Al4AsPSe3 (P-6m2)

Al4AsPSe3 was built from Al4P2S3 (P-6m2; itself a randomly generated crystal) by replacing 50% of the P by As in an ordered pattern, then replacing S by Se.

Our DFT code relaxed the cell in PBE, with our DFT code's soft PAW datasets, plane waves to 420 eV, Gaussian smearing of 0.1 eV. A copy was also relaxed with the machine-learned potential MACE-MPA-0.

Computing times, on virtual CPUs of a shared Intel Xeon (Granite Rapids) server
Method | k-points | One run
PBE (our DFT code) | 5×5×9 | 63 s on 1 CPU
r2SCAN (VASP) | 5×5×9 | not given
MACE-MPA-0 | n/a | under 1 s on 1 CPU
One run is the wall time to compute the 9-atom cell from scratch, at fixed geometry with those k-points, plus any analysis of its bands, orbitals and charges, which differs between methods.

A machine-learned potential finds that this structure, once disturbed, distorts and gains at least 232 meV per atom. The density of states is a broadened average over interpolated bands, and can be 20% or more from the value at the Fermi level itself. The formation energy's elemental references include orthorhombic P.

{"space_group": "P-6m2 (No. 187)", "abc_angstrom": [7.875, 7.875, 3.714], "angles": [90, 90, 120], "sites": [["Al", "3k", 0.3061, 0.153, 0.5], ["Al", "1c", 0.3333, 0.6667, 0], ["As", "1a", 0, 0, 0], ["P", "1f", 0.6667, 0.3333, 0.5], ["Se", "3k", 0.2017, 0.4033, 0.5]]}

At 0 K, MACE-MPA-0 finds it unstable, with imaginary vibration at the zone centre (down to 60i cm⁻¹).

Method | Formation energy (eV/atom) | Volume per atom (Å³) | Density of states at E_F (states/eV per atom)
PBE | −0.272 | 22.16 | 0.17
MACE-MPA-0 | −0.226 | 22.69 | n/a

It has no band gap in PBE.